Relaxed structures from a DFT study of an adatom of Li on free-standing monolayer 2H-WS2

They can include metastable forms and reference structures, such as a clean host or a free molecule. Learned potentials proposed many of the starting structures, and made any amorphous part.

A slab (LiS72W36, charge -1), relaxed in r2SCAN+rVV10:
109
Lattice="19.0199 0 0 -9.5099 16.4717 0 0 0 19" pbc="T T F"
S 3.177 1.833 7.23
S 6.343 1.833 7.233
S 9.511 1.831 7.224
S 12.679 1.833 7.232
S 15.845 1.834 7.229
S -1.585 4.573 7.237
S 1.588 4.573 7.237
S 4.76 4.576 7.233
S 7.926 4.575 7.226
S 11.096 4.576 7.226
S 14.263 4.576 7.232
S -3.169 7.322 7.227
S 0.001 7.32 7.226
S 3.171 7.321 7.228
S 6.342 7.32 7.223
S 9.511 7.32 7.226
S 12.68 7.32 7.223
S -4.753 10.066 7.228
S -1.585 10.066 7.226
S 1.587 10.065 7.226
S 4.755 10.065 7.228
S 7.927 10.063 7.232
S 11.095 10.063 7.232
S -6.342 12.811 7.237
S -3.169 12.812 7.226
S 0.001 12.812 7.226
S 3.171 12.811 7.226
S 6.344 12.81 7.237
S 9.511 12.804 7.229
S -4.755 15.56 7.238
S -1.583 15.556 7.228
S 1.585 15.556 7.228
S 4.757 15.559 7.237
S 0.001 1.833 7.256
S -7.922 15.555 7.256
S 7.924 15.555 7.255
W 0.001 0 8.805
W 3.184 0.023 8.799
W 6.347 0 8.79
W 9.511 0.006 8.786
W 12.675 0 8.789
W 15.837 0.024 8.798
W 1.614 2.745 8.799
W 4.755 2.744 8.794
W 7.935 2.746 8.787
W 11.087 2.747 8.786
W 14.267 2.745 8.793
W 17.408 2.745 8.799
W -3.172 5.496 8.789
W 0.001 5.499 8.792
W 3.175 5.495 8.789
W 6.347 5.498 8.787
W 9.511 5.491 8.785
W 12.675 5.497 8.786
W -1.58 8.236 8.785
W 1.582 8.236 8.785
W 4.761 8.233 8.785
W 7.923 8.228 8.786
W 11.099 8.228 8.786
W 14.261 8.233 8.785
W -6.336 10.976 8.789
W -3.167 10.985 8.785
W 0.001 10.981 8.784
W 3.168 10.985 8.785
W 6.338 10.976 8.789
W 9.511 10.982 8.793
W -4.747 13.722 8.792
W -1.585 13.723 8.786
W 1.588 13.722 8.785
W 4.749 13.722 8.791
W 7.94 13.702 8.798
W 11.082 13.703 8.799
S 6.351 1.833 10.347
S 9.511 1.83 10.348
S 12.671 1.833 10.346
S -1.59 4.586 10.348
S 1.592 4.586 10.348
S 4.763 4.583 10.347
S 7.928 4.577 10.345
S 11.094 4.577 10.345
S 14.259 4.583 10.346
S -3.169 7.326 10.344
S 0.001 7.327 10.348
S 3.172 7.326 10.345
S 6.342 7.321 10.348
S 9.511 7.319 10.345
S 12.681 7.321 10.347
S -4.75 10.063 10.344
S -1.584 10.066 10.343
S 1.585 10.066 10.343
S 4.752 10.063 10.344
S 7.923 10.056 10.346
S 11.099 10.056 10.346
S -6.332 12.801 10.348
S -3.163 12.808 10.348
S 0.001 12.81 10.343
S 3.166 12.808 10.347
S 6.334 12.801 10.348
S -4.742 15.556 10.349
S -1.579 15.554 10.345
S 1.582 15.554 10.344
S 4.744 15.556 10.348
S 3.188 1.839 10.366
S 15.834 1.84 10.365
S 0.001 1.868 10.353
S 9.511 12.792 10.365
S -7.892 15.538 10.354
S 7.893 15.538 10.353
Li -0.001 0 11.777

A slab (LiS72W36, charge -1), relaxed in r2SCAN+rVV10:
109
Lattice="19.0199 0 0 -9.5099 16.4717 0 0 0 19" pbc="T T F"
S 0.009 1.831 7.221
S 3.178 1.83 7.203
S 6.344 1.828 7.198
S 9.511 1.828 7.198
S 12.678 1.83 7.204
S 15.847 1.83 7.222
S -1.582 4.575 7.205
S 1.592 4.575 7.204
S 4.76 4.574 7.197
S 7.928 4.574 7.196
S 11.096 4.574 7.198
S 14.263 4.576 7.204
S -3.168 7.318 7.201
S 0.004 7.318 7.201
S 3.174 7.319 7.198
S 6.344 7.318 7.196
S 9.512 7.318 7.196
S 12.682 7.319 7.198
S -4.752 10.063 7.196
S -1.582 10.064 7.197
S 1.588 10.064 7.196
S 4.758 10.062 7.198
S 7.928 10.061 7.198
S 11.098 10.062 7.198
S -6.338 12.808 7.201
S -3.167 12.809 7.197
S 0.003 12.808 7.197
S 3.174 12.808 7.201
S 6.343 12.803 7.204
S 9.513 12.803 7.204
S 7.929 15.547 7.222
S -7.92 15.553 7.205
S -4.752 15.555 7.201
S -1.582 15.554 7.196
S 1.587 15.555 7.201
S 4.756 15.553 7.205
W 4.764 2.747 8.758
W 7.928 2.744 8.755
W 11.091 2.747 8.759
W -1.581 2.76 8.766
W 1.609 2.754 8.766
W 14.247 2.755 8.766
W -3.168 5.49 8.762
W 0.004 5.49 8.762
W 3.18 5.491 8.759
W 6.344 5.488 8.755
W 9.512 5.488 8.755
W 12.676 5.491 8.759
W -4.753 8.237 8.756
W -1.582 8.236 8.757
W 1.589 8.237 8.756
W 4.759 8.232 8.755
W 7.928 8.232 8.755
W 11.096 8.232 8.755
W -6.335 10.975 8.756
W -3.168 10.978 8.755
W 0.004 10.978 8.755
W 3.17 10.975 8.756
W 6.343 10.971 8.759
W 9.513 10.971 8.759
W -7.92 13.722 8.762
W -4.75 13.723 8.757
W -1.582 13.725 8.755
W 1.586 13.723 8.757
W 4.756 13.722 8.763
W 7.928 13.7 8.766
W -9.492 16.461 8.766
W -6.334 16.469 8.762
W -3.163 16.468 8.756
W -0.001 16.468 8.756
W 3.17 16.468 8.762
W 6.329 16.459 8.766
S 0.026 1.841 10.319
S 3.19 1.829 10.32
S 6.348 1.827 10.314
S 9.508 1.827 10.314
S 12.665 1.829 10.32
S 15.831 1.84 10.317
S -1.582 4.588 10.323
S 1.598 4.587 10.32
S 4.764 4.576 10.316
S 7.928 4.574 10.314
S 11.092 4.576 10.317
S 14.258 4.587 10.32
S -3.169 7.324 10.315
S 0.005 7.324 10.315
S 3.175 7.322 10.314
S 6.344 7.317 10.314
S 9.512 7.317 10.314
S 12.68 7.322 10.314
S -4.751 10.064 10.315
S -1.582 10.066 10.313
S 1.586 10.064 10.315
S 4.755 10.059 10.315
S 7.928 10.056 10.317
S 11.1 10.059 10.314
S -6.333 12.804 10.315
S -3.165 12.808 10.313
S 0.001 12.807 10.313
S 3.168 12.804 10.315
S 6.336 12.793 10.321
S 9.52 12.793 10.32
S -7.909 15.547 10.323
S 4.745 15.547 10.323
S 7.929 15.529 10.319
S -4.746 15.552 10.315
S -1.582 15.552 10.314
S 1.581 15.552 10.315
Li 17.434 0.912 11.804

A slab (LiS72W36, charge -1, net moment 2 μB), relaxed in r2SCAN+rVV10:
109
Lattice="19.0199 0 0 -9.5099 16.4717 0 0 0 19" pbc="T T F"
S 0.001 1.835 7.25
S 3.179 1.835 7.226
S 6.343 1.833 7.229
S 9.511 1.831 7.222
S 12.679 1.833 7.229
S 15.843 1.835 7.226
S -1.586 4.577 7.232
S 1.588 4.576 7.232
S 4.759 4.576 7.229
S 7.926 4.576 7.225
S 11.095 4.576 7.225
S 14.262 4.576 7.229
S -3.17 7.323 7.225
S 0.001 7.321 7.223
S 3.172 7.322 7.225
S 6.342 7.321 7.222
S 9.511 7.32 7.225
S 12.68 7.32 7.222
S -4.753 10.065 7.225
S -1.584 10.066 7.224
S 1.586 10.066 7.224
S 4.755 10.065 7.226
S 7.927 10.063 7.229
S 11.095 10.063 7.229
S -6.339 12.809 7.232
S -3.168 12.811 7.223
S 0.001 12.812 7.224
S 3.171 12.811 7.224
S 6.341 12.809 7.232
S 9.511 12.803 7.226
S -7.92 15.554 7.249
S -4.753 15.558 7.232
S -1.582 15.557 7.225
S 1.584 15.557 7.226
S 4.754 15.558 7.232
S 7.922 15.555 7.25
W 0.002 0 8.795
W 3.188 0.022 8.793
W 6.347 0.001 8.786
W 9.511 0.005 8.783
W 12.675 0.001 8.786
W 15.833 0.022 8.793
W 1.614 2.749 8.793
W 4.757 2.746 8.79
W 7.933 2.745 8.784
W 11.089 2.746 8.785
W 14.265 2.746 8.79
W 17.408 2.75 8.792
W -3.172 5.496 8.786
W 0 5.499 8.788
W 3.175 5.495 8.786
W 6.344 5.496 8.784
W 9.511 5.491 8.784
W 12.677 5.497 8.784
W -1.58 8.236 8.783
W 1.582 8.236 8.783
W 4.76 8.233 8.783
W 7.923 8.23 8.784
W 11.099 8.23 8.784
W 14.262 8.234 8.783
W -6.336 10.975 8.786
W -3.168 10.984 8.783
W 0.001 10.981 8.782
W 3.169 10.984 8.783
W 6.339 10.975 8.786
W 9.511 10.98 8.79
W -4.746 13.722 8.787
W -1.586 13.724 8.783
W 1.588 13.723 8.783
W 4.749 13.723 8.788
W 7.937 13.7 8.793
W 11.086 13.701 8.792
S 6.349 1.832 10.344
S 9.511 1.83 10.345
S 12.673 1.833 10.344
S 0 1.866 10.344
S -1.589 4.588 10.345
S 1.591 4.587 10.344
S 4.762 4.582 10.344
S 7.927 4.576 10.343
S 11.094 4.577 10.343
S 14.26 4.582 10.344
S -3.17 7.326 10.342
S 0.001 7.326 10.345
S 3.172 7.325 10.342
S 6.341 7.321 10.345
S 9.511 7.319 10.343
S 12.681 7.321 10.345
S -4.75 10.063 10.342
S -1.583 10.067 10.341
S 1.585 10.067 10.341
S 4.752 10.063 10.342
S 7.924 10.058 10.344
S 11.098 10.058 10.344
S -6.331 12.801 10.344
S -3.164 12.809 10.345
S 0.001 12.811 10.341
S 3.166 12.809 10.345
S 6.333 12.801 10.345
S -7.892 15.538 10.345
S 7.895 15.539 10.344
S -4.741 15.555 10.344
S -1.579 15.555 10.342
S 1.581 15.555 10.342
S 4.743 15.555 10.345
S 3.188 1.84 10.359
S 15.835 1.84 10.359
S 9.512 12.793 10.359
Li 0 -0.001 11.778

A slab (LiS72W36, charge -2, net moment 1 μB), relaxed in r2SCAN+rVV10:
109
Lattice="19.0199 0 0 -9.5099 16.4717 0 0 0 19" pbc="T T F"
S 3.181 1.835 7.245
S 9.511 1.83 7.247
S 15.843 1.836 7.243
S 0.002 7.324 7.249
S 6.341 7.321 7.247
S 12.682 7.321 7.247
S -3.166 12.811 7.249
S 3.17 12.81 7.249
S 9.512 12.802 7.243
S 0.002 1.833 7.28
S 6.344 1.836 7.263
S 12.678 1.836 7.262
S -1.582 4.573 7.267
S 1.586 4.572 7.268
S 4.763 4.575 7.263
S 7.926 4.576 7.257
S 11.096 4.576 7.256
S 14.26 4.576 7.262
S -3.167 7.325 7.258
S 3.171 7.324 7.259
S 9.511 7.32 7.256
S -4.75 10.065 7.259
S -1.584 10.066 7.256
S 1.587 10.066 7.256
S 4.753 10.065 7.259
S 7.93 10.061 7.262
S 11.094 10.061 7.262
S -6.34 12.814 7.267
S 0.001 12.812 7.256
S 6.344 12.814 7.266
S -7.922 15.556 7.281
S -4.757 15.558 7.268
S -1.581 15.555 7.259
S 1.584 15.555 7.258
S 4.76 15.558 7.266
S 7.925 15.556 7.28
W 0.002 0.001 8.832
W 3.181 0.04 8.823
W 6.348 0.001 8.817
W 9.511 0.014 8.814
W 12.676 0.001 8.815
W 15.841 0.041 8.821
W 1.626 2.733 8.823
W 4.745 2.739 8.821
W 7.944 2.744 8.815
W 11.079 2.745 8.814
W 14.279 2.739 8.819
W 17.397 2.735 8.822
W -3.172 5.496 8.815
W 0.001 5.512 8.819
W 3.176 5.495 8.816
W 6.349 5.507 8.815
W 9.512 5.491 8.814
W 12.673 5.507 8.814
W -1.57 8.234 8.814
W 1.574 8.234 8.814
W 4.768 8.229 8.814
W 7.917 8.221 8.815
W 11.107 8.221 8.814
W 14.255 8.23 8.814
W -6.336 10.976 8.816
W -3.163 10.994 8.814
W 0.002 10.981 8.814
W 3.167 10.994 8.814
W 6.339 10.976 8.815
W 9.512 10.995 8.819
W -4.735 13.715 8.819
W -1.591 13.716 8.815
W 1.595 13.716 8.814
W 4.739 13.717 8.818
W 7.956 13.697 8.821
W 11.067 13.698 8.822
S 3.189 1.84 10.402
S 6.35 1.835 10.372
S 9.512 1.83 10.382
S 12.673 1.835 10.37
S 15.835 1.84 10.4
S 0 1.873 10.378
S -1.586 4.583 10.369
S 1.589 4.582 10.37
S 4.765 4.581 10.371
S 7.928 4.576 10.373
S 11.096 4.577 10.372
S 14.258 4.581 10.37
S -3.168 7.327 10.37
S 0.002 7.328 10.382
S 3.171 7.326 10.371
S 6.341 7.322 10.382
S 9.512 7.32 10.372
S 12.682 7.322 10.381
S -4.748 10.064 10.37
S -1.583 10.066 10.372
S 1.587 10.066 10.372
S 4.752 10.064 10.37
S 7.926 10.056 10.37
S 11.097 10.056 10.37
S -6.334 12.805 10.37
S -3.162 12.808 10.382
S 0.002 12.812 10.372
S 3.166 12.809 10.381
S 6.337 12.806 10.369
S 9.511 12.792 10.4
S -7.888 15.534 10.378
S 7.89 15.536 10.376
S -4.746 15.555 10.37
S -1.579 15.554 10.371
S 1.582 15.554 10.37
S 4.749 15.556 10.369
Li 9.506 16.47 11.757

A slab (LiS72W36, charge -2, net moment 1 μB), relaxed in r2SCAN+rVV10:
109
Lattice="19.0199 0 0 -9.5099 16.4717 0 0 0 19" pbc="T T F"
S 3.184 1.828 7.221
S 6.346 1.828 7.233
S 9.511 1.825 7.223
S 12.675 1.834 7.239
S 15.848 1.831 7.233
S -1.581 4.573 7.237
S 1.591 4.572 7.237
S 4.762 4.573 7.23
S 7.926 4.573 7.23
S 11.094 4.574 7.228
S 14.258 4.574 7.241
S -3.167 7.32 7.235
S 0.005 7.319 7.226
S 3.173 7.321 7.231
S 6.345 7.317 7.222
S 9.512 7.319 7.23
S 12.683 7.32 7.223
S -4.75 10.063 7.231
S -1.584 10.063 7.232
S 1.588 10.062 7.229
S 4.756 10.061 7.233
S 7.93 10.058 7.232
S 11.099 10.059 7.233
S -6.339 12.811 7.238
S -3.164 12.806 7.224
S 0.002 12.809 7.232
S 3.173 12.806 7.226
S 6.344 12.806 7.238
S 9.518 12.798 7.221
S -7.921 15.551 7.236
S -4.756 15.553 7.238
S -1.581 15.551 7.231
S 1.586 15.551 7.235
S 4.755 15.551 7.235
S 0.004 1.833 7.251
S 7.92 15.55 7.255
W 3.167 0.014 8.792
W 9.507 0.007 8.788
W 15.825 0.015 8.795
W 1.629 2.737 8.791
W 4.752 2.741 8.788
W 7.942 2.739 8.787
W 11.075 2.748 8.789
W 14.271 2.736 8.795
W 17.416 2.749 8.795
W -3.165 5.49 8.791
W 0 5.502 8.792
W 3.183 5.492 8.788
W 6.342 5.498 8.786
W 9.515 5.487 8.787
W 12.664 5.505 8.789
W -1.569 8.23 8.789
W 1.58 8.234 8.788
W 4.77 8.223 8.786
W 7.92 8.225 8.787
W 11.108 8.222 8.787
W 14.257 8.233 8.788
W -6.331 10.975 8.788
W -3.169 10.988 8.788
W 0.006 10.976 8.788
W 3.165 10.985 8.788
W 6.346 10.97 8.788
W 9.513 10.984 8.789
W -4.737 13.711 8.789
W -1.59 13.718 8.788
W 1.596 13.712 8.789
W 4.744 13.72 8.792
W 7.953 13.688 8.791
W 11.081 13.717 8.792
W -9.49 16.461 8.795
W -3.162 16.466 8.788
W 3.172 16.466 8.791
S 0.025 1.847 10.342
S 6.348 1.829 10.341
S 12.663 1.832 10.343
S -1.581 4.583 10.349
S 1.596 4.579 10.342
S 4.764 4.575 10.344
S 7.925 4.574 10.343
S 11.091 4.576 10.348
S 14.254 4.584 10.342
S -3.167 7.324 10.343
S 3.174 7.322 10.343
S 9.511 7.318 10.343
S -4.749 10.063 10.346
S -1.584 10.064 10.344
S 1.588 10.062 10.346
S 4.755 10.059 10.341
S 7.93 10.055 10.344
S 11.1 10.056 10.343
S -6.337 12.808 10.342
S 0.001 12.808 10.345
S 6.34 12.798 10.342
S 7.918 15.527 10.341
S -4.753 15.552 10.34
S -1.582 15.551 10.344
S 1.582 15.55 10.343
S 3.194 1.829 10.36
S 9.508 1.825 10.352
S 15.827 1.842 10.365
S 0.006 7.323 10.352
S 6.345 7.316 10.351
S 12.682 7.322 10.353
S -3.163 12.806 10.353
S 3.17 12.803 10.351
S 9.522 12.789 10.361
S -7.912 15.547 10.353
S 4.745 15.546 10.352
Li 17.459 0.904 11.779

A slab (LiS72W36, charge -2, net moment 3 μB), relaxed in r2SCAN+rVV10:
109
Lattice="19.0199 0 0 -9.5099 16.4717 0 0 0 19" pbc="T T F"
S -0.005 1.827 7.138
S 3.171 1.837 7.13
S 6.342 1.83 7.123
S 9.511 1.83 7.123
S 12.683 1.837 7.13
S 15.859 1.826 7.136
S -1.584 4.569 7.138
S 1.592 4.572 7.129
S 4.759 4.576 7.125
S 7.927 4.577 7.12
S 11.095 4.576 7.125
S 14.261 4.571 7.13
S -3.168 7.314 7.129
S 0.001 7.315 7.129
S 3.172 7.321 7.123
S 6.343 7.32 7.119
S 9.51 7.32 7.119
S 12.681 7.321 7.123
S -4.753 10.065 7.125
S -1.583 10.066 7.123
S 1.587 10.066 7.125
S 4.756 10.065 7.123
S 7.927 10.064 7.125
S 11.097 10.065 7.123
S -6.343 12.814 7.129
S -3.168 12.811 7.123
S 0.002 12.811 7.123
S 3.176 12.815 7.129
S 6.347 12.808 7.129
S 9.505 12.809 7.13
S -7.929 15.56 7.138
S -4.758 15.559 7.129
S -1.583 15.557 7.125
S 1.592 15.559 7.129
S 4.762 15.56 7.138
S 7.926 15.564 7.138
W 0.001 0.001 8.701
W 3.171 0.008 8.69
W 6.342 0.001 8.682
W 9.512 0.001 8.682
W 12.683 0.008 8.69
W 15.852 0.002 8.702
W -1.585 2.744 8.702
W 1.59 2.748 8.69
W 4.764 2.747 8.684
W 7.926 2.748 8.68
W 11.089 2.747 8.684
W 14.266 2.746 8.69
W 0.009 5.486 8.69
W 3.178 5.495 8.683
W 6.345 5.492 8.68
W 9.509 5.492 8.68
W 12.676 5.495 8.683
W 15.845 5.486 8.69
W -4.754 8.235 8.682
W -1.584 8.237 8.684
W 1.587 8.235 8.682
W 4.759 8.234 8.68
W 7.926 8.232 8.68
W 11.094 8.234 8.68
W -6.339 10.98 8.682
W -3.167 10.982 8.682
W 0.001 10.982 8.682
W 3.172 10.981 8.682
W 6.341 10.974 8.683
W 9.513 10.974 8.684
W -4.752 13.725 8.684
W -1.584 13.725 8.682
W 1.585 13.726 8.684
W 4.764 13.723 8.69
W 7.926 13.722 8.69
W 11.089 13.723 8.69
S 3.183 1.837 10.248
S 6.346 1.83 10.241
S 9.507 1.831 10.241
S 12.67 1.837 10.248
S 1.599 4.583 10.249
S 4.763 4.579 10.239
S 7.927 4.578 10.24
S 11.091 4.579 10.239
S 14.255 4.582 10.248
S -3.17 7.322 10.241
S 0.003 7.322 10.241
S 3.174 7.324 10.241
S 6.344 7.319 10.24
S 9.509 7.319 10.24
S 12.679 7.324 10.241
S -4.753 10.066 10.239
S -1.583 10.068 10.241
S 1.586 10.066 10.239
S 4.755 10.062 10.241
S 7.927 10.059 10.239
S 11.098 10.062 10.241
S -6.338 12.809 10.241
S -3.166 12.81 10.242
S 0 12.81 10.242
S 3.171 12.81 10.241
S 6.341 12.797 10.249
S 9.511 12.797 10.248
S -4.751 15.557 10.241
S -1.583 15.556 10.239
S 1.585 15.557 10.241
S 0.01 1.836 10.268
S 15.843 1.835 10.27
S -1.583 4.587 10.254
S 7.926 15.546 10.267
S -7.914 15.551 10.253
S 4.747 15.551 10.254
Li 17.436 0.912 11.881

A slab (LiS72W36, charge +1), relaxed in rev-vdW-DF2:
109
Lattice="19.0394 0 0 -9.5197 16.4886 0 0 0 19" pbc="T T F"
S 3.176 1.833 7.14
S 6.347 1.833 7.133
S 9.521 1.833 7.129
S 12.694 1.834 7.134
S 15.864 1.834 7.141
S -1.589 4.577 7.139
S 1.589 4.577 7.138
S 4.762 4.579 7.133
S 7.934 4.58 7.128
S 11.106 4.581 7.129
S 14.278 4.58 7.134
S -3.175 7.327 7.131
S 0 7.325 7.132
S 3.175 7.328 7.13
S 6.348 7.328 7.129
S 9.52 7.328 7.129
S 12.692 7.328 7.13
S -4.762 10.076 7.132
S -1.588 10.076 7.129
S 1.587 10.076 7.129
S 4.762 10.076 7.13
S 7.935 10.075 7.134
S 11.105 10.075 7.135
S -6.35 12.824 7.14
S -3.176 12.826 7.133
S 0 12.826 7.129
S 3.177 12.827 7.132
S 6.351 12.824 7.139
S 9.52 12.821 7.141
S -4.761 15.576 7.139
S -1.587 15.574 7.13
S 1.588 15.574 7.13
S 4.763 15.576 7.139
S 0 1.832 7.156
S -7.933 15.571 7.156
S 7.933 15.572 7.156
W 0 -0.001 8.724
W 3.183 0.009 8.722
W 6.351 0.002 8.71
W 9.52 0.002 8.706
W 12.69 0.002 8.71
W 15.857 0.009 8.722
W 7.936 2.75 8.706
W 11.105 2.75 8.707
W 1.6 2.752 8.72
W 4.766 2.751 8.714
W 14.275 2.751 8.715
W 17.441 2.753 8.722
W 0 5.495 8.712
W 3.177 5.499 8.709
W 6.35 5.497 8.706
W 9.52 5.496 8.705
W 12.691 5.497 8.707
W 15.863 5.499 8.711
W -1.587 8.244 8.706
W 1.588 8.244 8.705
W 4.762 8.243 8.705
W 7.934 8.242 8.707
W 11.105 8.241 8.708
W 14.278 8.243 8.707
W -3.174 10.992 8.707
W 0 10.993 8.704
W 3.174 10.992 8.706
W 6.347 10.988 8.71
W 9.52 10.986 8.715
W 12.693 10.988 8.711
W -4.76 13.741 8.713
W -1.586 13.741 8.706
W 1.587 13.742 8.706
W 4.761 13.741 8.713
W 7.936 13.728 8.722
W 11.104 13.727 8.722
S 3.188 1.84 10.297
S 6.355 1.834 10.286
S 9.52 1.833 10.282
S 12.685 1.834 10.287
S 15.853 1.841 10.298
S 0.001 1.859 10.295
S -1.592 4.592 10.29
S 1.593 4.592 10.289
S 4.766 4.586 10.285
S 7.935 4.581 10.282
S 11.104 4.581 10.283
S 14.274 4.587 10.287
S -3.175 7.332 10.284
S 0 7.332 10.283
S 3.175 7.332 10.282
S 6.347 7.327 10.282
S 9.519 7.325 10.283
S 12.692 7.328 10.283
S -4.757 10.073 10.284
S -1.586 10.077 10.281
S 1.586 10.077 10.28
S 4.758 10.073 10.282
S 7.931 10.068 10.287
S 11.108 10.068 10.287
S -6.339 12.813 10.291
S -3.17 12.823 10.284
S 0.001 12.824 10.281
S 3.171 12.823 10.283
S 6.34 12.813 10.29
S 9.52 12.809 10.298
S -7.91 15.559 10.295
S -4.746 15.572 10.29
S -1.582 15.572 10.283
S 1.583 15.572 10.283
S 4.747 15.572 10.29
S 7.91 15.559 10.296
Li 0.003 -0.001 11.872

A slab (LiS162W81, charge +1), relaxed in r2SCAN+rVV10:
244
Lattice="28.5298 0 0 -14.2649 24.7075 0 0 0 19" pbc="T T F"
S 12.68 7.321 7.15
S 15.85 7.321 7.15
S 14.265 10.066 7.15
S -1.586 15.556 7.149
S 1.586 15.556 7.149
S 0 18.303 7.149
S 0 1.83 7.193
S 3.173 1.831 7.177
S 6.341 1.831 7.166
S 9.51 1.832 7.156
S 12.68 1.831 7.151
S 15.85 1.831 7.151
S 19.02 1.831 7.157
S 22.191 1.832 7.167
S 25.358 1.832 7.178
S -1.587 4.572 7.174
S 1.588 4.572 7.173
S 4.757 4.574 7.165
S 7.926 4.576 7.157
S 11.095 4.576 7.152
S 14.265 4.576 7.15
S 17.435 4.576 7.152
S 20.604 4.576 7.158
S 23.773 4.575 7.167
S -3.171 7.319 7.161
S 0 7.316 7.163
S 3.171 7.319 7.16
S 6.342 7.32 7.156
S 9.511 7.321 7.152
S 19.019 7.321 7.152
S 22.189 7.32 7.157
S -4.756 10.065 7.153
S -1.585 10.063 7.155
S 1.585 10.063 7.155
S 4.756 10.065 7.153
S 7.926 10.065 7.151
S 11.095 10.066 7.15
S 17.434 10.066 7.15
S 20.604 10.065 7.151
S -6.341 12.811 7.151
S -3.171 12.81 7.151
S 0 12.809 7.151
S 3.171 12.81 7.151
S 6.341 12.811 7.151
S 9.511 12.811 7.151
S 12.68 12.811 7.152
S 15.849 12.811 7.152
S 19.019 12.811 7.151
S -7.927 15.557 7.153
S -4.757 15.557 7.151
S 4.757 15.557 7.151
S 7.927 15.557 7.153
S 11.096 15.556 7.157
S 14.265 15.556 7.158
S 17.433 15.556 7.156
S -9.513 18.302 7.162
S -6.343 18.303 7.155
S -3.172 18.303 7.151
S 3.172 18.303 7.151
S 6.343 18.303 7.155
S 9.513 18.302 7.161
S 12.682 18.301 7.167
S 15.848 18.301 7.167
S -11.099 21.046 7.174
S -7.929 21.05 7.164
S -4.758 21.049 7.155
S -1.586 21.048 7.151
S 1.586 21.048 7.151
S 4.758 21.049 7.155
S 11.1 21.047 7.174
S 14.266 21.044 7.178
S 7.93 21.05 7.164
S -12.68 23.791 7.193
S -9.512 23.796 7.174
S -6.341 23.794 7.161
S -3.171 23.794 7.153
S 0 23.794 7.151
S 3.171 23.794 7.153
S 6.342 23.795 7.161
S 9.513 23.796 7.174
S 12.68 23.792 7.193
W 0 0 8.747
W 3.181 0.009 8.744
W 6.346 0.002 8.73
W 9.513 0.002 8.719
W 12.681 0.001 8.714
W 15.849 0.001 8.714
W 19.017 0.001 8.72
W 22.185 0.002 8.73
W 25.349 0.009 8.745
W 4.762 2.749 8.735
W 7.93 2.748 8.723
W 11.097 2.747 8.716
W 14.265 2.747 8.714
W 17.433 2.747 8.716
W 20.601 2.748 8.723
W 23.769 2.749 8.736
W 1.599 2.751 8.743
W 26.932 2.751 8.745
W -3.174 5.494 8.73
W 0 5.491 8.733
W 3.175 5.494 8.729
W 6.345 5.493 8.722
W 9.513 5.492 8.717
W 12.681 5.492 8.713
W 15.849 5.492 8.713
W 19.017 5.492 8.717
W 22.185 5.493 8.724
W -4.757 8.237 8.72
W -1.586 8.236 8.722
W 1.586 8.236 8.722
W 4.758 8.237 8.719
W 7.927 8.237 8.716
W 11.096 8.236 8.713
W 14.265 8.236 8.713
W 17.434 8.236 8.713
W 20.602 8.237 8.716
W -6.341 10.981 8.714
W -3.171 10.981 8.715
W 0 10.981 8.716
W 3.171 10.981 8.715
W 6.341 10.981 8.714
W 9.511 10.98 8.714
W 12.68 10.98 8.713
W 15.85 10.98 8.713
W 19.019 10.98 8.714
W -7.926 13.725 8.714
W -4.756 13.726 8.713
W -1.585 13.726 8.713
W 1.585 13.726 8.713
W 4.756 13.726 8.713
W 7.926 13.725 8.714
W 11.095 13.724 8.716
W 14.265 13.723 8.717
W 17.435 13.724 8.716
W -9.51 16.469 8.72
W -6.341 16.471 8.715
W -3.17 16.472 8.713
W 0 16.472 8.712
W 3.17 16.472 8.713
W 6.341 16.471 8.715
W 9.51 16.469 8.72
W 12.68 16.466 8.723
W 15.85 16.466 8.724
W -7.925 19.216 8.723
W -4.755 19.217 8.716
W -1.585 19.217 8.713
W 1.585 19.217 8.713
W 4.755 19.217 8.716
W 7.925 19.216 8.722
W 11.095 19.211 8.73
W 14.265 19.209 8.736
W 17.435 19.211 8.731
W 12.682 21.949 8.745
W 15.848 21.948 8.745
W -9.51 21.962 8.734
W -6.339 21.963 8.722
W -3.17 21.963 8.715
W 0 21.963 8.713
W 3.17 21.963 8.715
W 6.34 21.963 8.722
W 9.511 21.962 8.733
S 3.186 1.839 10.306
S 6.353 1.834 10.292
S 9.517 1.832 10.282
S 12.682 1.831 10.278
S 15.848 1.831 10.278
S 19.013 1.832 10.282
S 22.178 1.834 10.292
S 25.345 1.84 10.307
S 0.001 1.858 10.305
S -1.591 4.59 10.298
S 1.593 4.59 10.297
S 4.765 4.585 10.291
S 7.932 4.579 10.284
S 11.099 4.577 10.278
S 14.265 4.577 10.277
S 17.431 4.577 10.278
S 20.598 4.579 10.284
S 23.766 4.585 10.293
S -3.174 7.329 10.287
S 0 7.328 10.288
S 3.174 7.329 10.286
S 6.345 7.325 10.282
S 9.513 7.323 10.278
S 12.681 7.321 10.276
S 15.849 7.321 10.276
S 19.016 7.323 10.278
S 22.185 7.326 10.282
S -4.757 10.069 10.279
S -1.586 10.07 10.28
S 1.586 10.07 10.28
S 4.757 10.069 10.279
S 7.927 10.067 10.278
S 11.096 10.065 10.277
S 14.265 10.065 10.276
S 17.434 10.065 10.277
S 20.603 10.067 10.278
S -6.34 12.811 10.277
S -3.17 12.813 10.276
S 0 12.813 10.276
S 3.17 12.813 10.276
S 6.34 12.811 10.277
S 9.51 12.809 10.278
S 12.68 12.807 10.278
S 15.85 12.807 10.278
S 19.02 12.809 10.278
S 11.093 15.55 10.282
S 14.265 15.548 10.284
S 17.437 15.55 10.283
S -7.923 15.553 10.279
S -4.754 15.556 10.276
S -1.585 15.557 10.275
S 1.585 15.557 10.275
S 4.754 15.556 10.276
S 7.923 15.553 10.279
S -9.505 18.294 10.287
S -6.337 18.299 10.28
S -3.169 18.301 10.276
S 0 18.302 10.275
S 3.169 18.301 10.276
S 6.337 18.299 10.28
S 9.505 18.294 10.286
S 12.677 18.289 10.292
S 15.853 18.289 10.293
S -11.086 21.034 10.299
S -7.919 21.044 10.288
S -4.751 21.046 10.28
S -1.584 21.047 10.276
S 1.584 21.047 10.276
S 4.751 21.046 10.28
S 7.92 21.044 10.288
S 11.087 21.034 10.298
S 14.265 21.029 10.307
S -12.656 23.779 10.306
S -9.494 23.792 10.298
S -6.331 23.792 10.286
S -3.166 23.792 10.279
S 0 23.792 10.277
S 3.166 23.792 10.279
S 6.332 23.792 10.286
S 9.495 23.792 10.298
S 12.656 23.779 10.306
Li 0.001 0 11.851
